Relaxed surfaces of GeW2Si3 (P4/nmm)

Miller indices refer to the conventional cell with roughly a = 3.2 Å, c = 15.8 Å. A slab's termination, or an adsorbate's site, needn't be the most stable one. Unless it was free, the lattice is the bulk crystal's, which may come from another functional.

A (001) slab (2 Ge, 6 Si and 4 W atoms), relaxed in RPBE:
12
Lattice="3.2706 0 0 0 3.2706 0 0 0 29.2696" pbc="T T F"
Ge 2.453 2.453 7.277
W 0.818 0.818 8.779
Si 2.453 2.453 9.998
Si 0.818 0.818 11.344
W 2.453 2.453 12.661
Si 0.818 0.818 13.961
Si 2.453 2.453 15.308
W 0.818 0.818 16.608
Si 2.453 2.453 17.926
Si 0.818 0.818 19.272
W 2.453 2.453 20.49
Ge 0.818 0.818 21.992

A (001) slab with C added as an adsorbate (1 C, 8 Ge, 24 Si and 16 W atoms), relaxed in RPBE with the first 24 atoms held:
49
Lattice="6.5412 0 0 0 6.5412 0 0 0 29.2696" pbc="T T F"
Ge 2.453 2.453 6.027
Ge 5.724 2.453 6.027
Ge 2.453 5.724 6.027
Ge 5.724 5.724 6.027
W 0.818 0.818 7.529
W 4.088 0.818 7.529
W 0.818 4.088 7.529
W 4.088 4.088 7.529
Si 2.453 2.453 8.748
Si 5.724 2.453 8.748
Si 2.453 5.724 8.748
Si 5.724 5.724 8.748
Si 0.818 0.818 10.094
Si 4.088 0.818 10.094
Si 0.818 4.088 10.094
Si 4.088 4.088 10.094
W 2.453 2.453 11.411
W 5.724 2.453 11.411
W 2.453 5.724 11.411
W 5.724 5.724 11.411
Si 0.818 0.818 12.711
Si 4.088 0.818 12.711
Si 0.818 4.088 12.711
Si 4.088 4.088 12.711
Si 2.454 2.453 14.058
Si 5.722 2.453 14.058
Si 2.452 5.724 14.056
Si 5.725 5.724 14.056
W 0.818 0.822 15.358
W 4.088 0.821 15.35
W 0.818 4.084 15.358
W 4.088 4.085 15.35
Si 2.452 2.453 16.686
Si 5.724 2.453 16.686
Si 2.442 5.724 16.667
Si 5.734 5.724 16.667
Si 4.088 0.826 18.028
Si 0.818 0.866 18.035
Si 0.818 4.04 18.035
Si 4.088 4.08 18.028
W 2.4 5.724 19.247
W 5.776 5.724 19.247
W 2.461 2.453 19.281
W 5.716 2.453 19.281
C 0.818 5.724 20.589
Ge 4.088 0.838 20.748
Ge 4.088 4.068 20.748
Ge 0.818 1.063 21.181
Ge 0.818 3.843 21.181

A (001) slab (8 Ge, 24 Si and 16 W atoms), relaxed in RPBE with the first 24 atoms held:
48
Lattice="6.5412 0 0 0 6.5412 0 0 0 29.2696" pbc="T T F"
Ge 2.453 2.453 6.027
Ge 5.724 2.453 6.027
Ge 2.453 5.724 6.027
Ge 5.724 5.724 6.027
W 0.818 0.818 7.529
W 4.088 0.818 7.529
W 0.818 4.088 7.529
W 4.088 4.088 7.529
Si 2.453 2.453 8.748
Si 5.724 2.453 8.748
Si 2.453 5.724 8.748
Si 5.724 5.724 8.748
Si 0.818 0.818 10.094
Si 4.088 0.818 10.094
Si 0.818 4.088 10.094
Si 4.088 4.088 10.094
W 2.453 2.453 11.411
W 5.724 2.453 11.411
W 2.453 5.724 11.411
W 5.724 5.724 11.411
Si 0.818 0.818 12.711
Si 4.088 0.818 12.711
Si 0.818 4.088 12.711
Si 4.088 4.088 12.711
Si 2.453 2.453 14.059
Si 5.723 2.453 14.059
Si 2.452 5.724 14.059
Si 5.724 5.724 14.059
W 0.818 0.818 15.358
W 4.088 0.817 15.358
W 0.818 4.088 15.358
W 4.088 4.089 15.358
Si 2.454 2.453 16.674
Si 5.723 2.453 16.674
Si 2.452 5.724 16.674
Si 5.724 5.724 16.674
Si 0.818 0.817 18.019
Si 4.088 0.819 18.018
Si 0.818 4.089 18.019
Si 4.088 4.087 18.018
W 2.452 2.453 19.24
W 5.724 2.453 19.24
W 2.455 5.724 19.239
W 5.721 5.724 19.239
Ge 0.818 0.816 20.747
Ge 0.818 4.089 20.747
Ge 4.088 0.818 20.751
Ge 4.088 4.088 20.751

A (001) slab with O added as an adsorbate (8 Ge, 1 O, 24 Si and 16 W atoms), relaxed in RPBE with the first 24 atoms held:
49
Lattice="6.5412 0 0 0 6.5412 0 0 0 29.2696" pbc="T T F"
Ge 2.453 2.453 6.027
Ge 5.724 2.453 6.027
Ge 2.453 5.724 6.027
Ge 5.724 5.724 6.027
W 0.818 0.818 7.529
W 4.088 0.818 7.529
W 0.818 4.088 7.529
W 4.088 4.088 7.529
Si 2.453 2.453 8.748
Si 5.724 2.453 8.748
Si 2.453 5.724 8.748
Si 5.724 5.724 8.748
Si 0.818 0.818 10.094
Si 4.088 0.818 10.094
Si 0.818 4.088 10.094
Si 4.088 4.088 10.094
W 2.453 2.453 11.411
W 5.724 2.453 11.411
W 2.453 5.724 11.411
W 5.724 5.724 11.411
Si 0.818 0.818 12.711
Si 4.088 0.818 12.711
Si 0.818 4.088 12.711
Si 4.088 4.088 12.711
Si 2.451 2.453 14.061
Si 5.722 2.453 14.054
Si 2.453 5.724 14.056
Si 5.725 5.724 14.062
W 0.817 0.819 15.36
W 4.089 0.818 15.354
W 0.817 4.087 15.36
W 4.089 4.088 15.354
Si 2.457 2.453 16.684
Si 5.719 2.453 16.655
Si 2.456 5.724 16.676
Si 5.727 5.724 16.686
Si 0.825 0.819 18.025
Si 4.078 0.802 18.024
Si 0.825 4.087 18.025
Si 4.078 4.104 18.024
W 5.708 2.453 19.211
W 2.462 5.724 19.168
W 2.446 2.453 19.347
W 5.767 5.724 19.355
Ge 4.094 0.807 20.758
Ge 0.732 0.931 20.801
Ge 0.732 3.975 20.801
Ge 4.094 4.099 20.758
O 5.999 2.453 21.407

A (001) slab with O added as an adsorbate (8 Ge, 1 O, 24 Si and 16 W atoms), relaxed in RPBE with the first 24 atoms held:
49
Lattice="6.5412 0 0 0 6.5412 0 0 0 29.2696" pbc="T T F"
Ge 2.453 2.453 6.027
Ge 5.724 2.453 6.027
Ge 2.453 5.724 6.027
Ge 5.724 5.724 6.027
W 0.818 0.818 7.529
W 4.088 0.818 7.529
W 0.818 4.088 7.529
W 4.088 4.088 7.529
Si 2.453 2.453 8.748
Si 5.724 2.453 8.748
Si 2.453 5.724 8.748
Si 5.724 5.724 8.748
Si 0.818 0.818 10.094
Si 4.088 0.818 10.094
Si 0.818 4.088 10.094
Si 4.088 4.088 10.094
W 2.453 2.453 11.411
W 5.724 2.453 11.411
W 2.453 5.724 11.411
W 5.724 5.724 11.411
Si 0.818 0.818 12.711
Si 4.088 0.818 12.711
Si 0.818 4.088 12.711
Si 4.088 4.088 12.711
Si 2.453 2.453 14.053
Si 5.724 2.453 14.061
Si 2.453 5.724 14.061
Si 5.724 5.724 14.055
W 0.817 0.817 15.356
W 4.089 0.817 15.356
W 0.817 4.089 15.356
W 4.089 4.089 15.356
Si 2.453 2.453 16.647
Si 5.724 2.453 16.684
Si 2.453 5.724 16.684
Si 5.724 5.724 16.679
Si 0.807 0.807 18.024
Si 4.099 0.807 18.024
Si 0.807 4.099 18.024
Si 4.099 4.099 18.024
W 2.453 2.453 19.198
W 5.724 5.724 19.176
W 5.724 2.453 19.352
W 2.453 5.724 19.352
Ge 0.888 0.888 20.783
Ge 4.018 0.888 20.783
Ge 0.888 4.018 20.783
Ge 4.018 4.018 20.783
O 2.453 2.453 21.389
